Relaxed structures: ZrAsS

Films of ZrAsS with (100) faces were cut to different thicknesses. Each has the bulk's composition, and bare surfaces. Indices refer to the conventional cell of the ordered crystal (Immm). The in-plane lattice was held at the bulk's, and all atoms relaxed.

ZrAsS (Immm), relaxed in PBEsol (our DFT code):
{"group": "Immm", "cell": {"a": 3.574, "b": 5.083, "c": 12.299}, "sites": [["As", "4g", 0, 0.2377, 0], ["S", "4j", 0, 0.5, 0.2912], ["Zr", "4i", 0, 0, 0.3608]]}

ZrAsS (Immm), relaxed in LDA (CP2K):
{"group": "Immm", "cell": {"a": 3.549, "b": 5.052, "c": 12.193}, "sites": [["As", "4g", 0, 0.2383, 0], ["S", "4j", 0, 0.5, 0.2913], ["Zr", "4i", 0, 0, 0.3607]]}

The (100) surface of ZrAsS (Immm), 3.6 Å film, relaxed in r2SCAN (our DFT code):
12
Lattice="12.4815 0 0 0 5.1094 0 0 0 14.7884" pbc="T T F"
S 3.073 0.001 6.008
S 9.408 0.001 6.008
Zr 2.307 2.556 6.512
Zr 10.174 2.556 6.512
As 0 1.21 6.651
As 0 3.903 6.684
As 6.241 1.344 8.138
As 6.241 3.76 8.105
Zr 3.933 5.107 8.277
Zr 8.548 5.107 8.277
S 3.168 2.553 8.781
S 9.314 2.553 8.781

The (100) surface of ZrAsS (Immm), 3.6 Å film, relaxed in PBEsol (our DFT code):
12
Lattice="12.2962 0 0 0 5.082 0 0 0 14.7884" pbc="T T F"
S 2.949 0 6.012
S 9.347 0 6.012
Zr 2.299 2.541 6.538
Zr 9.997 2.541 6.538
As 0 1.214 6.782
As 0 3.869 6.795
As 6.148 1.326 8.006
As 6.148 3.753 7.994
Zr 3.849 5.081 8.251
Zr 8.448 5.081 8.251
S 3.199 2.54 8.777
S 9.097 2.54 8.777

The (100) surface of ZrAsS (Immm), 3.6 Å film, relaxed in LDA (CP2K):
12
Lattice="12.1935 0 0 0 5.0527 0 0 0 14.7884" pbc="T T F"
S 2.92 0.001 6.03
S 9.274 0.001 6.03
Zr 2.283 2.527 6.535
Zr 9.91 2.527 6.535
As 0 1.21 6.781
As 0 3.845 6.808
As 6.097 1.316 8.007
As 6.097 3.733 7.98
Zr 3.814 5.051 8.254
Zr 8.38 5.051 8.254
S 3.177 2.525 8.758
S 9.017 2.525 8.758

The (100) surface of ZrAsS (Immm), 5.4 Å film, relaxed in r2SCAN (our DFT code):
18
Lattice="12.4815 0 0 0 5.1094 0 0 0 16.5759" pbc="T T F"
S 2.382 0.013 6.105
S 10.1 0.013 6.105
Zr 1.686 2.543 6.624
Zr 10.795 2.543 6.624
As 6.241 3.895 6.867
As 6.241 1.307 7.272
As 0 1.238 8.292
S 3.436 2.554 8.288
S 9.046 2.554 8.288
As 0 3.869 8.283
Zr 3.959 5.109 8.288
Zr 8.522 5.109 8.288
As 6.241 3.801 9.303
As 6.241 1.213 9.709
Zr 1.686 2.565 9.952
Zr 10.795 2.565 9.952
S 2.382 5.095 10.471
S 10.1 5.095 10.471

The (100) surface of ZrAsS (Immm), 5.4 Å film, relaxed in PBEsol (our DFT code):
18
Lattice="12.2962 0 0 0 5.082 0 0 0 16.5759" pbc="T T F"
S 2.304 0.01 6.129
S 9.992 0.01 6.129
Zr 1.687 2.534 6.644
Zr 10.61 2.534 6.644
As 6.148 3.88 6.861
As 6.148 1.305 7.283
As 0 1.232 8.29
S 3.43 2.54 8.288
S 8.866 2.54 8.288
As 0 3.848 8.286
Zr 3.842 5.081 8.288
Zr 8.455 5.081 8.288
As 6.148 3.775 9.293
As 6.148 1.201 9.715
Zr 1.687 2.547 9.932
Zr 10.61 2.547 9.932
S 2.304 5.07 10.447
S 9.992 5.07 10.447

The (100) surface of ZrAsS (Immm), 5.4 Å film, relaxed in LDA (CP2K):
18
Lattice="12.1935 0 0 0 5.0527 0 0 0 16.5759" pbc="T T F"
S 2.283 0.011 6.156
S 9.911 0.011 6.156
Zr 1.67 2.52 6.65
Zr 10.523 2.52 6.65
As 6.097 3.861 6.864
As 6.097 1.301 7.287
As 0 1.227 8.29
S 3.4 2.526 8.288
S 8.794 2.526 8.288
As 0 3.825 8.286
Zr 3.812 5.052 8.288
Zr 8.382 5.052 8.288
As 6.097 3.75 9.289
As 6.097 1.19 9.712
Zr 1.67 2.532 9.926
Zr 10.523 2.532 9.926
S 2.283 5.04 10.42
S 9.911 5.04 10.42

The (100) surface of ZrAsS (Immm), 7.2 Å film, relaxed in r2SCAN (our DFT code):
24
Lattice="12.4815 0 0 0 5.1094 0 0 0 18.3634" pbc="T T F"
S 2.367 5.108 6.247
S 10.114 5.108 6.247
As 6.241 1.301 6.401
As 6.241 3.809 6.395
Zr 1.771 2.553 6.882
Zr 10.71 2.553 6.882
Zr 4.442 5.108 7.996
Zr 8.04 5.108 7.996
S 3.601 2.554 8.393
S 8.88 2.554 8.393
As 0 1.241 8.465
As 0 3.868 8.46
As 6.241 1.312 9.899
As 6.241 3.794 9.903
S 2.639 5.108 9.97
S 9.842 5.108 9.97
Zr 1.799 2.554 10.367
Zr 10.682 2.554 10.367
Zr 4.47 0 11.481
Zr 8.012 0 11.481
As 0 1.251 11.962
As 0 3.853 11.968
S 3.874 2.554 12.117
S 8.608 2.554 12.117

The (100) surface of ZrAsS (Immm), 7.2 Å film, relaxed in PBEsol (our DFT code):
24
Lattice="12.2962 0 0 0 5.082 0 0 0 18.3634" pbc="T T F"
S 2.268 5.081 6.317
S 10.029 5.081 6.317
As 6.148 1.302 6.419
As 6.148 3.787 6.408
Zr 1.74 2.539 6.928
Zr 10.557 2.539 6.928
Zr 4.349 0 8.012
Zr 7.947 0 8.012
S 3.577 2.54 8.42
S 8.719 2.54 8.42
As 0 1.234 8.534
As 0 3.844 8.536
As 6.148 1.305 9.829
As 6.148 3.777 9.827
S 2.571 5.081 9.944
S 9.725 5.081 9.944
Zr 1.799 2.54 10.352
Zr 10.498 2.54 10.352
Zr 4.408 0 11.435
Zr 7.888 0 11.435
As 0 1.237 11.944
S 3.881 2.541 12.047
S 8.416 2.541 12.047
As 0 3.835 11.955

The (100) surface of ZrAsS (Immm), 7.2 Å film, relaxed in LDA (CP2K):
24
Lattice="12.1935 0 0 0 5.0527 0 0 0 18.3634" pbc="T T F"
As 6.097 1.297 6.448
As 6.097 3.776 6.419
S 2.242 5.051 6.352
S 9.951 5.051 6.352
Zr 1.719 2.523 6.936
Zr 10.474 2.523 6.936
Zr 4.308 0 8.019
Zr 7.885 0 8.019
S 3.546 2.526 8.419
S 8.648 2.526 8.419
As 0 1.227 8.539
As 0 3.818 8.542
As 6.097 1.297 9.824
As 6.097 3.759 9.821
S 2.551 5.051 9.944
S 9.643 5.051 9.944
Zr 1.788 2.524 10.344
Zr 10.405 2.524 10.344
Zr 4.377 0.001 11.428
Zr 7.816 0.001 11.428
As 0 1.227 11.915
As 0 3.801 11.944
S 3.855 2.526 12.012
S 8.339 2.526 12.012

The (100) surface of ZrAsS (Immm), 8.9 Å film, relaxed in r2SCAN (our DFT code):
30
Lattice="12.4815 0 0 0 5.1094 0 0 0 20.1509" pbc="T T F"
S 2.503 5.108 6.183
S 9.978 5.108 6.183
As 6.241 1.248 6.569
As 6.241 3.859 6.569
Zr 1.861 2.554 6.729
Zr 10.62 2.554 6.729
Zr 4.397 5.108 8.144
Zr 8.084 5.108 8.144
As 0 1.234 8.16
As 0 3.873 8.16
S 3.593 2.554 8.374
S 8.889 2.554 8.374
As 6.241 1.323 10.075
Zr 1.611 2.554 10.075
Zr 10.87 2.554 10.075
As 6.241 3.784 10.075
S 2.578 5.108 10.075
S 9.903 5.108 10.075
S 3.593 2.554 11.776
S 8.889 2.554 11.776
As 0 1.234 11.991
As 0 3.873 11.991
Zr 4.397 5.108 12.007
Zr 8.084 5.108 12.007
Zr 1.861 2.554 13.422
Zr 10.62 2.554 13.422
As 6.241 1.248 13.582
As 6.241 3.859 13.582
S 2.503 5.108 13.968
S 9.978 5.108 13.968

The (100) surface of ZrAsS (Immm), 8.9 Å film, relaxed in PBEsol (our DFT code):
30
Lattice="12.2962 0 0 0 5.082 0 0 0 20.1509" pbc="T T F"
S 2.446 5.081 6.257
S 9.851 5.081 6.257
As 6.148 1.256 6.6
As 6.148 3.824 6.6
Zr 1.855 2.54 6.776
Zr 10.442 2.54 6.776
As 0 1.226 8.192
As 0 3.854 8.191
Zr 4.323 5.081 8.171
Zr 7.974 5.081 8.171
S 3.58 2.54 8.42
S 8.716 2.54 8.42
As 6.148 1.313 10.075
Zr 1.598 2.54 10.075
Zr 10.698 2.54 10.075
As 6.148 3.767 10.076
S 2.517 5.081 10.075
S 9.78 5.081 10.075
S 3.58 2.54 11.731
S 8.716 2.54 11.731
As 0 1.226 11.959
As 0 3.854 11.959
Zr 4.323 5.081 11.98
Zr 7.974 5.081 11.98
Zr 1.855 2.54 13.375
Zr 10.442 2.54 13.375
As 6.148 1.256 13.551
As 6.148 3.824 13.551
S 2.446 5.081 13.894
S 9.851 5.081 13.894

The (100) surface of ZrAsS (Immm), 8.9 Å film, relaxed in LDA (CP2K):
30
Lattice="12.1935 0 0 0 5.0527 0 0 0 20.1509" pbc="T T F"
S 2.423 5.052 6.296
S 9.77 5.052 6.296
As 6.097 1.248 6.614
As 6.097 3.802 6.614
Zr 1.838 2.525 6.794
Zr 10.355 2.525 6.794
As 0 1.22 8.208
As 0 3.831 8.208
Zr 4.288 5.052 8.181
Zr 7.906 5.052 8.181
S 3.554 2.525 8.431
S 8.64 2.525 8.431
As 6.097 1.302 10.075
Zr 1.589 2.525 10.075
Zr 10.604 2.525 10.075
As 6.097 3.748 10.075
S 2.499 5.052 10.075
S 9.695 5.052 10.075
S 3.554 2.525 11.72
S 8.64 2.525 11.72
As 0 1.22 11.943
As 0 3.831 11.943
Zr 4.288 5.052 11.97
Zr 7.906 5.052 11.97
Zr 1.838 2.525 13.357
Zr 10.355 2.525 13.357
As 6.097 1.248 13.537
As 6.097 3.802 13.537
S 2.423 5.052 13.855
S 9.77 5.052 13.855
